Relaxed structures from a DFT study of In on Ga's site in free-standing monolayer GaSe

They can include metastable forms and reference structures, such as a clean host or a free molecule. Learned potentials proposed many of the starting structures, and made any amorphous part.

A slab (Ga71InSe72, charge -1, net moment 1 μB), relaxed in r2SCAN+rVV10:
144
Lattice="22.5035 0 0 -11.2517 19.4886 0 0 0 21" pbc="T T F"
Se 9.252 18.335 7.892
Se -0.003 2.196 8.045
Se -9.351 18.388 8.045
Se 7.482 2.165 8.136
Se 11.239 2.165 8.111
Se 14.998 2.168 8.088
Se 18.768 2.174 8.123
Se -1.871 5.412 8.137
Se 5.615 5.398 8.135
Se 9.365 5.407 8.114
Se 13.121 5.412 8.098
Se 16.876 5.414 8.087
Se 3.746 8.648 8.113
Se -3.745 8.665 8.09
Se 0.004 8.654 8.113
Se 7.494 8.652 8.11
Se 11.247 8.657 8.097
Se 15.003 8.662 8.094
Se -5.62 11.913 8.089
Se -1.875 11.91 8.104
Se 1.873 11.904 8.103
Se 5.619 11.897 8.093
Se 9.376 11.906 8.087
Se 13.126 11.909 8.087
Se 7.491 15.138 8.079
Se -7.5 15.163 8.137
Se -3.755 15.165 8.113
Se -0.007 15.16 8.104
Se 3.741 15.153 8.086
Se 11.266 15.167 8.122
Se -1.889 18.41 8.114
Se 1.86 18.407 8.094
Se 5.603 18.408 8.08
Se 3.726 2.152 8.202
Se 1.871 5.379 8.165
Se -5.655 18.419 8.164
Ga 11.159 19.434 9.091
Ga 14.993 -0.001 9.248
Ga 15.004 6.493 9.25
Ga -5.62 9.748 9.248
Ga 13.125 9.748 9.25
Ga 7.496 12.986 9.247
Ga 5.624 16.24 9.233
Ga 9.357 16.276 9.216
Ga 7.522 19.456 9.217
Ga -1.84 3.231 9.291
Ga 5.611 3.24 9.318
Ga 9.363 3.242 9.278
Ga 13.126 3.244 9.257
Ga 16.876 3.248 9.253
Ga 0.01 6.492 9.292
Ga 3.737 6.485 9.291
Ga 7.489 6.488 9.278
Ga 11.246 6.493 9.259
Ga 18.747 6.501 9.258
Ga -1.873 9.742 9.261
Ga 1.876 9.739 9.269
Ga 5.617 9.74 9.264
Ga 9.372 9.747 9.255
Ga -3.752 12.996 9.261
Ga 0 12.993 9.26
Ga 3.751 12.992 9.253
Ga 11.25 12.993 9.252
Ga 15.003 12.985 9.258
Ga -1.88 16.245 9.27
Ga 1.874 16.242 9.253
Ga -9.374 16.28 9.29
Ga -5.625 16.252 9.292
Ga -3.767 19.483 9.293
Ga -0.008 19.484 9.265
Ga 1.818 3.173 9.362
Ga -7.592 19.476 9.359
In 0.291 0.17 11.64
Ga 15.016 0.005 11.676
Ga 5.614 3.242 11.748
Ga 9.371 3.245 11.71
Ga 13.132 3.245 11.688
Ga -1.839 3.27 11.738
Ga 16.882 3.25 11.68
Ga -3.759 6.522 11.685
Ga 0.009 6.511 11.722
Ga 3.751 6.515 11.72
Ga 7.495 6.494 11.709
Ga 11.251 6.496 11.69
Ga 15.006 6.494 11.682
Ga -5.618 9.749 11.679
Ga 13.127 9.749 11.681
Ga -1.872 9.75 11.692
Ga 1.88 9.751 11.702
Ga 5.628 9.759 11.694
Ga 9.376 9.751 11.687
Ga -7.484 12.972 11.685
Ga -3.745 12.993 11.692
Ga 0.008 12.998 11.691
Ga 3.76 13.001 11.684
Ga 7.512 13.003 11.675
Ga 11.255 12.995 11.68
Ga -5.61 16.243 11.723
Ga -1.868 16.243 11.702
Ga 1.887 16.245 11.685
Ga 5.639 16.249 11.664
Ga -9.34 16.26 11.737
Ga 9.391 16.317 11.659
Ga -3.737 19.481 11.722
Ga 0.013 19.484 11.696
Ga 7.575 19.464 11.66
Ga 1.825 3.231 11.791
Ga -7.547 19.457 11.788
Se 15.007 2.168 12.845
Se 18.752 2.156 12.813
Se 13.13 5.414 12.843
Se 16.876 5.417 12.844
Se 11.253 8.664 12.843
Se 15.005 8.664 12.833
Se -1.867 11.915 12.848
Se 1.886 11.923 12.849
Se 5.637 11.927 12.845
Se 9.38 11.913 12.844
Se 13.129 11.907 12.844
Se 0.016 15.161 12.85
Se 3.766 15.167 12.837
Se 7.521 15.173 12.807
Se 11.242 15.162 12.813
Se 1.895 18.408 12.846
Se 5.648 18.416 12.807
Se 3.745 2.163 12.909
Se 7.511 2.163 12.885
Se 11.26 2.165 12.853
Se 5.628 5.425 12.884
Se 9.382 5.417 12.86
Se -1.903 5.46 12.854
Se 1.89 5.469 12.895
Se -3.756 8.679 12.852
Se 0 8.687 12.866
Se 3.762 8.69 12.868
Se 7.504 8.67 12.852
Se -5.614 11.897 12.852
Se -7.476 15.111 12.854
Se -3.73 15.147 12.866
Se -5.575 18.394 12.893
Se -1.847 18.402 12.869
Se 9.401 18.42 12.867
Se -0.046 2.371 13.108
Se -9.224 18.263 13.107

A slab (Ga71InSe72, charge -1, net moment 1 μB), relaxed in r2SCAN+rVV10:
144
Lattice="22.5035 0 0 -11.2517 19.4886 0 0 0 21" pbc="T T F"
Se 0.002 2.199 8.038
Se -9.342 18.382 8.037
Se 9.345 18.382 8.039
Se 3.744 2.156 8.126
Se 7.5 2.163 8.084
Se 11.253 2.161 8.087
Se 15.007 2.162 8.084
Se 18.762 2.155 8.125
Se -1.875 5.407 8.098
Se 1.879 5.407 8.098
Se 5.629 5.405 8.084
Se 9.379 5.408 8.081
Se 13.129 5.409 8.08
Se 16.879 5.405 8.083
Se -3.749 8.658 8.075
Se 0.002 8.656 8.084
Se 3.753 8.658 8.076
Se 7.505 8.656 8.086
Se 11.254 8.657 8.08
Se 15.003 8.656 8.086
Se -5.623 11.905 8.077
Se -1.874 11.905 8.08
Se 1.879 11.905 8.08
Se 5.628 11.905 8.077
Se 9.382 11.906 8.085
Se 13.126 11.906 8.084
Se -7.502 15.152 8.099
Se -3.749 15.153 8.085
Se 0.002 15.154 8.081
Se 3.754 15.154 8.086
Se 7.505 15.152 8.101
Se 11.254 15.162 8.126
Se -5.626 18.403 8.101
Se -1.872 18.401 8.077
Se 1.876 18.401 8.078
Se 5.628 18.403 8.1
Ga -11.25 19.484 9.097
Ga 9.376 3.245 9.244
Ga 13.132 3.245 9.243
Ga 0.002 6.493 9.249
Ga 3.759 6.497 9.24
Ga 7.504 6.488 9.243
Ga 11.254 6.491 9.237
Ga 15.004 6.488 9.242
Ga 18.749 6.496 9.239
Ga -5.622 9.741 9.238
Ga -1.876 9.74 9.24
Ga 1.88 9.74 9.24
Ga 5.626 9.741 9.238
Ga 9.382 9.741 9.244
Ga 13.126 9.74 9.243
Ga -3.75 12.985 9.241
Ga 0.002 12.988 9.236
Ga 3.754 12.985 9.241
Ga 7.502 12.98 9.242
Ga 15.005 12.98 9.241
Ga -1.872 16.238 9.241
Ga 1.876 16.238 9.242
Ga -3.741 19.487 9.241
Ga 0.002 19.481 9.239
Ga 3.745 19.486 9.241
Ga -1.856 3.244 9.267
Ga 1.859 3.245 9.268
Ga 5.634 3.247 9.258
Ga 16.874 3.246 9.256
Ga 11.254 12.981 9.259
Ga -5.622 16.234 9.251
Ga 5.626 16.235 9.253
Ga -9.365 16.251 9.267
Ga 9.369 16.251 9.269
Ga -7.51 19.468 9.267
Ga 7.511 19.468 9.268
Ga 7.522 0 11.672
Ga 14.985 -0.001 11.673
Ga 5.63 3.245 11.69
Ga 9.378 3.243 11.677
Ga 13.129 3.243 11.677
Ga 16.877 3.245 11.688
Ga -1.861 3.262 11.708
Ga 1.864 3.263 11.709
Ga 0.001 6.505 11.682
Ga 3.765 6.506 11.672
Ga 7.503 6.492 11.677
Ga 11.254 6.491 11.67
Ga 15.004 6.492 11.676
Ga 18.742 6.506 11.67
Ga -5.625 9.739 11.671
Ga -1.874 9.742 11.674
Ga 1.878 9.742 11.674
Ga 5.629 9.739 11.672
Ga 9.379 9.739 11.677
Ga 13.129 9.739 11.677
Ga -3.747 12.986 11.675
Ga 0.002 12.987 11.67
Ga 3.751 12.986 11.675
Ga 7.497 12.969 11.674
Ga 11.254 12.985 11.69
Ga 15.01 12.969 11.673
Ga -9.351 16.239 11.708
Ga -5.613 16.229 11.684
Ga -1.871 16.235 11.675
Ga 1.875 16.235 11.676
Ga 5.617 16.229 11.685
Ga 9.356 16.238 11.71
In -11.25 19.484 11.681
Ga -7.49 19.464 11.708
Ga 0.002 19.485 11.673
Ga 7.493 19.464 11.709
Se 3.752 2.161 12.839
Se 7.508 2.161 12.842
Se 11.254 2.16 12.835
Se 14.999 2.161 12.841
Se 18.754 2.161 12.84
Se -1.888 5.44 12.835
Se 1.891 5.441 12.836
Se 5.63 5.414 12.841
Se 9.38 5.41 12.833
Se 13.128 5.41 12.833
Se 16.877 5.413 12.84
Se -3.752 8.666 12.835
Se 0.002 8.668 12.838
Se 3.756 8.666 12.835
Se 7.503 8.657 12.834
Se 11.254 8.655 12.833
Se 15.005 8.657 12.834
Se -5.618 11.897 12.836
Se -1.872 11.905 12.832
Se 1.876 11.906 12.832
Se 5.621 11.897 12.836
Se 9.376 11.9 12.842
Se 13.131 11.9 12.842
Se -7.48 15.125 12.837
Se -3.739 15.147 12.84
Se 3.742 15.147 12.84
Se 7.484 15.125 12.838
Se 0.002 15.151 12.832
Se 11.255 15.154 12.84
Se -5.591 18.399 12.835
Se -1.864 18.4 12.836
Se 1.867 18.4 12.837
Se 5.594 18.399 12.838
Se 0.001 2.288 12.962
Se -9.264 18.338 12.963
Se 9.268 18.338 12.963

A slab (Ga71InSe72, charge -2), relaxed in r2SCAN+rVV10:
144
Lattice="22.5035 0 0 -11.2517 19.4886 0 0 0 21" pbc="T T F"
Se 9.287 18.35 7.919
Se -0.005 2.185 7.997
Se 15.002 2.166 8.046
Se 16.884 5.409 8.042
Se 1.877 5.526 7.954
Se -3.744 8.666 8.035
Se 15.003 8.661 8.047
Se -5.623 11.915 8.048
Se -1.878 11.926 8.046
Se 5.626 11.918 8.042
Se 3.745 2.157 8.082
Se 7.489 2.161 8.098
Se 11.244 2.165 8.059
Se 18.771 2.163 8.104
Se -1.856 5.412 8.094
Se 5.607 5.408 8.091
Se 9.366 5.408 8.059
Se 13.124 5.411 8.051
Se -0.005 8.682 8.057
Se 3.758 8.678 8.059
Se 7.497 8.659 8.053
Se 11.249 8.659 8.051
Se 1.876 11.921 8.052
Se 9.379 11.912 8.052
Se 13.126 11.914 8.055
Se -7.501 15.169 8.104
Se -3.76 15.171 8.074
Se -0.005 15.168 8.059
Se 3.748 15.164 8.051
Se 7.503 15.151 8.071
Se 11.261 15.175 8.108
Se -9.355 18.409 8.088
Se -5.662 18.424 8.121
Se -1.891 18.413 8.077
Se 1.866 18.41 8.052
Se 5.616 18.413 8.072
Ga 11.172 19.487 9.108
Ga 11.243 0 9.219
Ga 14.993 0.005 9.214
Ga 9.363 3.243 9.229
Ga 13.128 3.241 9.208
Ga 16.884 3.245 9.216
Ga -3.737 6.497 9.207
Ga 0.041 6.508 9.247
Ga 3.711 6.505 9.248
Ga 7.481 6.489 9.223
Ga 11.242 6.489 9.208
Ga 15.013 6.488 9.201
Ga -5.613 9.743 9.198
Ga 1.876 9.748 9.218
Ga 9.368 9.743 9.208
Ga 13.127 9.745 9.205
Ga -1.873 9.756 9.207
Ga 5.621 9.755 9.213
Ga -7.496 12.993 9.22
Ga -3.749 13.001 9.213
Ga 0 12.998 9.21
Ga 3.752 12.996 9.208
Ga 7.496 12.986 9.213
Ga 11.25 12.997 9.223
Ga -1.882 16.249 9.226
Ga 1.875 16.247 9.212
Ga 5.625 16.243 9.215
Ga 9.365 16.286 9.226
Ga 7.537 19.462 9.224
Ga -1.812 3.229 9.26
Ga 5.583 3.233 9.257
Ga 1.858 3.377 9.255
Ga -9.369 16.277 9.276
Ga -5.626 16.274 9.255
Ga -3.785 19.48 9.254
Ga 3.661 0.073 9.363
Ga 1.843 2.212 11.373
Ga 15 0.005 11.641
Ga 13.131 3.241 11.64
Ga 16.887 3.241 11.643
Ga -3.732 6.508 11.632
Ga 11.242 6.488 11.639
Ga 15.014 6.486 11.632
Ga -5.608 9.737 11.628
Ga -1.858 9.744 11.636
Ga 5.612 9.75 11.641
Ga 9.365 9.739 11.639
Ga 13.127 9.74 11.636
Ga -7.482 12.967 11.647
Ga -3.736 12.983 11.643
Ga 0.006 12.992 11.642
Ga 3.754 12.994 11.641
Ga 7.494 12.982 11.64
Ga 1.881 16.244 11.644
Ga 5.627 16.243 11.645
Ga 0.008 19.487 11.649
In 0.136 0.07 11.67
Ga 5.578 3.229 11.693
Ga 9.369 3.24 11.658
Ga -1.795 3.252 11.707
Ga 0.116 6.448 11.69
Ga 3.636 6.453 11.689
Ga 7.471 6.486 11.652
Ga 1.878 9.738 11.652
Ga 11.248 12.989 11.651
Ga -9.339 16.234 11.714
Ga -5.598 16.238 11.687
Ga -1.868 16.241 11.658
Ga 9.361 16.293 11.671
Ga -3.751 19.474 11.688
Ga 7.555 19.459 11.672
Ga -7.493 19.474 11.789
Se 7.515 2.166 12.821
Se 11.262 2.165 12.806
Se 14.999 2.168 12.804
Se 18.746 2.164 12.781
Se 5.608 5.426 12.8
Se 9.373 5.416 12.804
Se 13.129 5.414 12.789
Se 16.884 5.417 12.792
Se -1.88 5.462 12.784
Se -3.748 8.673 12.794
Se -0.006 8.683 12.791
Se 3.764 8.684 12.795
Se 7.497 8.664 12.797
Se 11.251 8.657 12.792
Se 15.007 8.657 12.783
Se -5.609 11.887 12.801
Se -1.866 11.911 12.799
Se 1.88 11.922 12.797
Se 5.625 11.915 12.805
Se 9.372 11.9 12.802
Se 13.13 11.896 12.802
Se -7.463 15.096 12.825
Se -3.721 15.129 12.821
Se 7.493 15.136 12.79
Se 11.238 15.145 12.8
Se 0.013 15.157 12.803
Se 3.751 15.159 12.801
Se -1.844 18.401 12.821
Se 1.882 18.406 12.806
Se 5.613 18.41 12.788
Se 3.807 2.151 12.941
Se 1.883 5.429 12.88
Se -5.535 18.345 12.902
Se -9.245 18.261 13.03
Se 9.292 18.342 12.952
Se -0.074 2.33 13.081

A slab (Ga71InSe72, charge -2), relaxed in r2SCAN+rVV10:
144
Lattice="22.5035 0 0 -11.2517 19.4886 0 0 0 21" pbc="T T F"
Se 9.115 18.257 7.722
Se -0.009 2.182 8.103
Se 14.988 2.167 8.132
Se 16.875 5.414 8.137
Se -3.745 8.665 8.146
Se -5.619 11.911 8.146
Se 5.607 11.88 8.146
Se 9.37 11.897 8.132
Se 13.126 11.908 8.137
Se 3.72 15.141 8.127
Se 7.466 15.104 8.102
Se -9.356 18.388 8.097
Se 1.84 18.405 8.147
Se 5.561 18.403 8.102
Se 7.463 2.159 8.229
Se 11.225 2.163 8.181
Se 18.775 2.177 8.17
Se -1.868 5.409 8.215
Se 1.869 5.371 8.249
Se 5.602 5.384 8.228
Se 9.354 5.401 8.189
Se 13.113 5.41 8.157
Se 0.001 8.648 8.188
Se 3.742 8.636 8.192
Se 7.486 8.641 8.181
Se 11.242 8.652 8.157
Se 15 8.661 8.151
Se -1.878 11.908 8.168
Se 1.865 11.895 8.167
Se -7.498 15.164 8.212
Se -3.761 15.166 8.188
Se -0.018 15.157 8.168
Se 11.273 15.173 8.168
Se -1.902 18.411 8.192
Se 3.7 2.137 8.341
Se -5.67 18.425 8.255
Ga 10.986 19.323 9.145
Ga 9.333 16.317 9.195
Ga 7.543 19.414 9.195
Ga 13.125 3.238 9.312
Ga 16.882 3.236 9.292
Ga 11.24 6.49 9.321
Ga 15.006 6.488 9.302
Ga 18.749 6.497 9.314
Ga -5.619 9.748 9.302
Ga -1.875 9.738 9.325
Ga 1.871 9.732 9.34
Ga 5.609 9.736 9.332
Ga 9.367 9.748 9.311
Ga 13.121 9.752 9.302
Ga -3.756 12.996 9.324
Ga -0.003 12.99 9.323
Ga 3.746 12.988 9.305
Ga 7.486 12.979 9.291
Ga 11.244 13.005 9.291
Ga 15.002 12.988 9.314
Ga -1.888 16.244 9.34
Ga 1.869 16.239 9.305
Ga 5.616 16.235 9.255
Ga -0.016 19.479 9.332
Ga 3.73 19.483 9.292
Ga -1.815 3.207 9.36
Ga 5.589 3.228 9.425
Ga 9.349 3.235 9.356
Ga 0.017 6.478 9.371
Ga 3.716 6.472 9.379
Ga 7.476 6.48 9.356
Ga -9.378 16.312 9.355
Ga -5.632 16.265 9.37
Ga -3.789 19.471 9.38
Ga 1.762 3.127 9.482
Ga -7.667 19.457 9.489
In 0.628 0.365 11.562
Ga 9.415 16.409 11.648
Ga 7.664 19.439 11.649
Ga 15.038 0.001 11.717
Ga 13.138 3.238 11.743
Ga 16.892 3.24 11.717
Ga -3.758 6.523 11.739
Ga 15.009 6.489 11.733
Ga -5.617 9.749 11.733
Ga 9.374 9.759 11.743
Ga 13.124 9.755 11.733
Ga -7.482 12.972 11.739
Ga 3.766 13.007 11.737
Ga 7.52 13.024 11.717
Ga 11.252 13.011 11.717
Ga 1.896 16.246 11.738
Ga 5.652 16.256 11.685
Ga 9.365 3.238 11.787
Ga -1.809 3.254 11.815
Ga 0.015 6.503 11.804
Ga 3.736 6.514 11.809
Ga 7.486 6.492 11.787
Ga 11.248 6.494 11.752
Ga -1.873 9.749 11.756
Ga 1.88 9.751 11.772
Ga 5.629 9.771 11.761
Ga -3.745 12.99 11.756
Ga 0.01 12.998 11.753
Ga -5.611 16.245 11.803
Ga -1.866 16.24 11.773
Ga -9.338 16.296 11.81
Ga -3.737 19.468 11.809
Ga 0.025 19.479 11.762
Ga 1.782 3.212 11.912
Ga 5.602 3.235 11.852
Ga -7.559 19.421 11.919
Se 18.75 2.13 12.825
Se 7.548 15.205 12.809
Se 11.221 15.177 12.823
Se 5.689 18.423 12.809
Se 11.267 2.162 12.916
Se 15.015 2.163 12.89
Se 9.383 5.418 12.929
Se 13.131 5.412 12.896
Se 16.876 5.409 12.891
Se -1.917 5.467 12.912
Se -3.762 8.681 12.91
Se -0.004 8.694 12.934
Se 3.767 8.705 12.94
Se 7.507 8.677 12.915
Se 11.252 8.666 12.896
Se 15.002 8.662 12.881
Se -5.615 11.891 12.91
Se -1.865 11.914 12.911
Se 1.892 11.93 12.909
Se 5.646 11.945 12.9
Se 9.381 11.923 12.89
Se 13.121 11.911 12.89
Se -7.476 15.096 12.911
Se -3.723 15.136 12.935
Se 0.026 15.161 12.909
Se 3.78 15.175 12.878
Se -1.827 18.398 12.941
Se 1.916 18.406 12.9
Se 9.503 18.481 12.85
Se 3.74 2.158 13.009
Se 7.517 2.156 12.973
Se 5.625 5.432 12.972
Se 1.891 5.497 13.005
Se -5.538 18.372 13.008
Se -0.082 2.43 13.278
Se -9.189 18.208 13.269

A slab (Ga71InSe72), relaxed in HSE06:
144
Lattice="22.6561 0 0 -11.328 19.6207 0 0 0 21" pbc="T T F"
Se 0 2.213 8.033
Se -9.411 18.514 8.034
Se 9.419 18.518 8.045
Se 3.766 2.174 8.112
Se 7.549 2.182 8.07
Se 11.328 2.182 8.071
Se 15.107 2.182 8.073
Se 18.887 2.175 8.11
Se -1.888 5.447 8.093
Se 1.891 5.448 8.093
Se 5.665 5.447 8.07
Se 16.993 5.448 8.073
Se 9.441 5.451 8.07
Se 13.217 5.451 8.07
Se -3.775 8.721 8.068
Se 0.001 8.72 8.071
Se 3.777 8.722 8.066
Se 7.554 8.72 8.071
Se 11.329 8.721 8.07
Se 15.105 8.721 8.072
Se -5.663 11.991 8.068
Se -1.888 11.991 8.07
Se 1.889 11.991 8.07
Se 5.666 11.992 8.068
Se 9.443 11.992 8.073
Se 13.215 11.992 8.073
Se -7.555 15.262 8.092
Se -3.776 15.261 8.071
Se 0.001 15.261 8.07
Se 3.778 15.262 8.071
Se 7.557 15.264 8.091
Se 11.328 15.269 8.11
Se -5.664 18.534 8.092
Se -1.886 18.531 8.066
Se 1.891 18.531 8.068
Se 5.669 18.533 8.091
Ga 0.007 0.004 9.108
Ga 7.561 0.004 9.226
Ga 11.329 0 9.221
Ga 15.1 0.004 9.228
Ga 5.668 3.272 9.235
Ga 9.439 3.271 9.223
Ga 13.217 3.271 9.224
Ga 16.988 3.274 9.237
Ga 0.001 6.546 9.235
Ga 3.785 6.546 9.226
Ga 7.552 6.539 9.223
Ga 11.329 6.541 9.223
Ga 15.105 6.54 9.225
Ga 18.874 6.545 9.229
Ga -5.662 9.811 9.222
Ga -1.888 9.81 9.223
Ga 1.89 9.81 9.223
Ga 5.665 9.812 9.221
Ga 9.442 9.811 9.224
Ga 13.216 9.811 9.225
Ga -3.776 13.081 9.223
Ga 0.001 13.081 9.222
Ga 3.777 13.08 9.223
Ga 7.553 13.075 9.229
Ga 11.329 13.075 9.237
Ga 15.105 13.073 9.229
Ga -5.658 16.349 9.234
Ga 5.66 16.348 9.236
Ga -9.436 16.363 9.25
Ga -1.887 16.352 9.222
Ga 1.889 16.351 9.223
Ga -1.875 3.267 9.25
Ga 1.872 3.269 9.251
Ga 9.436 16.362 9.254
Ga -7.56 19.607 9.251
Ga 7.56 19.611 9.254
In 0.01 0.006 11.711
Ga 7.573 0.004 11.68
Ga 11.33 0 11.677
Ga 15.089 0.003 11.683
Ga -1.874 3.293 11.714
Ga 1.873 3.293 11.714
Ga 5.669 3.273 11.689
Ga 9.44 3.272 11.68
Ga 13.216 3.272 11.68
Ga 16.988 3.274 11.691
Ga 7.554 6.539 11.68
Ga 11.329 6.541 11.679
Ga 15.104 6.54 11.681
Ga 0.001 6.555 11.689
Ga 3.79 6.556 11.68
Ga 18.869 6.556 11.683
Ga -5.662 9.811 11.678
Ga -1.888 9.813 11.68
Ga 1.89 9.813 11.679
Ga 5.665 9.812 11.677
Ga 9.442 9.809 11.68
Ga 13.216 9.81 11.681
Ga -3.773 13.079 11.68
Ga 0.001 13.081 11.677
Ga 3.775 13.079 11.68
Ga 7.547 13.066 11.683
Ga 11.329 13.075 11.691
Ga 15.112 13.063 11.683
Ga -5.65 16.344 11.689
Ga 5.653 16.344 11.691
Ga 9.417 16.349 11.716
Ga -9.414 16.351 11.713
Ga -1.884 16.351 11.679
Ga 1.886 16.351 11.68
Ga -7.539 19.596 11.714
Ga 7.539 19.601 11.716
Se 3.775 2.18 12.831
Se 7.558 2.181 12.84
Se 11.328 2.18 12.83
Se 15.099 2.181 12.84
Se 18.88 2.183 12.836
Se -1.901 5.482 12.839
Se 1.904 5.483 12.837
Se 5.668 5.455 12.84
Se 9.443 5.452 12.833
Se 13.215 5.452 12.834
Se 16.99 5.455 12.842
Se -3.778 8.73 12.837
Se 0.001 8.733 12.839
Se 3.78 8.73 12.836
Se 7.552 8.72 12.83
Se 11.329 8.719 12.834
Se 15.105 8.721 12.831
Se -5.656 11.984 12.837
Se -1.885 11.992 12.832
Se 1.887 11.992 12.832
Se 5.659 11.984 12.836
Se 9.439 11.985 12.84
Se 13.219 11.986 12.841
Se -7.531 15.234 12.839
Se 7.532 15.234 12.842
Se -3.764 15.255 12.839
Se 0.001 15.26 12.832
Se 3.766 15.254 12.839
Se 11.33 15.259 12.836
Se -5.628 18.529 12.837
Se -1.877 18.529 12.836
Se 1.88 18.529 12.836
Se 5.631 18.527 12.842
Se 0 2.314 12.967
Se -9.325 18.464 12.965
Se 9.332 18.468 12.955

A slab (Ga71InSe72, charge -1, net moment 1 μB), relaxed in HSE06:
144
Lattice="22.6561 0 0 -11.328 19.6207 0 0 0 21" pbc="T T F"
Se 9.308 18.455 7.883
Se -0.003 2.215 8.034
Se -9.41 18.51 8.033
Se 7.531 2.178 8.128
Se 11.315 2.179 8.106
Se 15.098 2.181 8.083
Se 18.893 2.186 8.117
Se -1.885 5.448 8.131
Se 5.652 5.433 8.128
Se 9.428 5.443 8.109
Se 13.209 5.448 8.093
Se 16.99 5.45 8.082
Se -3.771 8.724 8.084
Se 0.003 8.715 8.106
Se 3.772 8.709 8.107
Se 7.545 8.709 8.106
Se 11.323 8.715 8.093
Se 15.104 8.72 8.089
Se -5.658 11.992 8.084
Se -1.887 11.991 8.098
Se 1.886 11.984 8.098
Se 5.657 11.978 8.089
Se 9.438 11.985 8.083
Se 13.215 11.988 8.082
Se 7.538 15.238 8.077
Se -7.552 15.264 8.13
Se -3.78 15.266 8.106
Se -0.006 15.261 8.098
Se 3.764 15.254 8.081
Se 11.34 15.268 8.116
Se -1.9 18.533 8.107
Se 1.873 18.531 8.089
Se 5.638 18.53 8.077
Se 3.748 2.164 8.198
Se 1.885 5.42 8.158
Se -5.691 18.543 8.158
Ga 11.237 19.567 9.081
Ga 15.095 -0.002 9.237
Ga 13.215 3.266 9.244
Ga 16.991 3.268 9.239
Ga 11.321 6.536 9.248
Ga 15.105 6.536 9.238
Ga 18.875 6.545 9.245
Ga -5.659 9.813 9.236
Ga -1.886 9.808 9.248
Ga 9.436 9.812 9.244
Ga 13.213 9.813 9.238
Ga -3.777 13.084 9.248
Ga 0 13.081 9.248
Ga 3.775 13.079 9.242
Ga 7.546 13.073 9.237
Ga 11.326 13.081 9.239
Ga 15.106 13.073 9.245
Ga 5.659 16.348 9.224
Ga 1.886 16.351 9.242
Ga 9.418 16.387 9.205
Ga 7.573 19.584 9.205
Ga -1.853 3.25 9.276
Ga 1.827 3.197 9.346
Ga 5.647 3.26 9.305
Ga 9.425 3.263 9.266
Ga 0.01 6.536 9.276
Ga 3.762 6.531 9.277
Ga 7.538 6.53 9.266
Ga 1.888 9.804 9.256
Ga 5.655 9.806 9.253
Ga -9.44 16.391 9.275
Ga -5.663 16.361 9.276
Ga -1.893 16.353 9.256
Ga -7.646 19.605 9.346
Ga -3.791 19.613 9.277
Ga -0.008 19.615 9.253
Ga 15.119 0.003 11.69
In 0.302 0.176 11.659
Ga -1.857 3.293 11.748
Ga 9.432 3.265 11.722
Ga 13.22 3.266 11.7
Ga 16.995 3.271 11.691
Ga 7.543 6.536 11.722
Ga 11.325 6.539 11.703
Ga 15.106 6.537 11.694
Ga -3.786 6.565 11.697
Ga 0.007 6.555 11.731
Ga 3.776 6.558 11.731
Ga -5.657 9.814 11.692
Ga -1.886 9.815 11.705
Ga 1.892 9.816 11.714
Ga 5.666 9.824 11.708
Ga 9.439 9.816 11.7
Ga 13.215 9.814 11.694
Ga -7.535 13.059 11.697
Ga -3.771 13.08 11.705
Ga 0.007 13.085 11.704
Ga 3.785 13.089 11.698
Ga 7.562 13.092 11.69
Ga 11.33 13.083 11.691
Ga -5.648 16.349 11.731
Ga -9.405 16.366 11.747
Ga -1.881 16.351 11.714
Ga 1.9 16.354 11.698
Ga 5.676 16.357 11.68
Ga 9.455 16.43 11.671
Ga -3.761 19.611 11.731
Ga 0.013 19.615 11.708
Ga 7.628 19.594 11.672
Ga 1.832 3.252 11.8
Ga 5.649 3.261 11.759
Ga -7.596 19.581 11.8
Se 18.877 2.17 12.818
Se 13.217 5.45 12.849
Se 16.989 5.453 12.849
Se 11.329 8.721 12.849
Se 15.105 8.721 12.839
Se 13.217 11.986 12.849
Se 3.789 15.268 12.845
Se 7.571 15.276 12.814
Se 11.318 15.263 12.817
Se 5.687 18.539 12.814
Se 3.765 2.174 12.909
Se 7.56 2.175 12.89
Se 11.335 2.179 12.858
Se 15.108 2.181 12.85
Se -1.917 5.498 12.858
Se 1.902 5.504 12.896
Se 5.663 5.459 12.89
Se 9.443 5.452 12.866
Se -3.782 8.738 12.857
Se -0.001 8.744 12.871
Se 3.786 8.748 12.874
Se 7.554 8.727 12.858
Se -5.652 11.977 12.857
Se -1.881 11.995 12.854
Se 1.897 12.002 12.855
Se 5.674 12.006 12.853
Se 9.443 11.993 12.85
Se -7.525 15.212 12.857
Se -3.756 15.248 12.871
Se 0.015 15.263 12.855
Se -5.611 18.516 12.896
Se -1.86 18.525 12.874
Se 1.907 18.531 12.853
Se 9.467 18.546 12.873
Se -0.052 2.399 13.117
Se -9.278 18.376 13.114
